Relaxed crystal structures

TiMn2B4 (Immm), relaxed in PBEsol:
{"group": "Immm", "cell": {"a": 2.967, "b": 3.058, "c": 12.707}, "sites": [["Ti", "2a", 0, 0, 0], ["Mn", "4j", 0.5, 0, 0.1868], ["B", "4i", 0, 0, 0.4303], ["B", "4j", 0.5, 0, 0.3553]]}

CeCoAl4 (Pmma), relaxed in PBEsol:
{"group": "Pmma", "cell": {"a": 7.544, "b": 4.006, "c": 6.745}, "sites": [["Ce", "2e", 0.25, 0, 0.3844], ["Co", "2e", 0.25, 0, 0.8046], ["Al", "2a", 0, 0, 0], ["Al", "2f", 0.25, 0.5, 0.0447], ["Al", "4j", 0.0688, 0.5, 0.6967]]}

Mn3CoSi4 (R3), relaxed in PBEsol:
{"group": "R3", "cell": {"a": 6.294, "c": 7.673}, "sites": [["Mn", "9b", 0.016, 0.7597, 0], ["Co", "3a", 0, 0, 0.5184], ["Si", "3a", 0, 0, 0.226], ["Si", "9b", 0.1021, 0.3919, 0.4305]]}
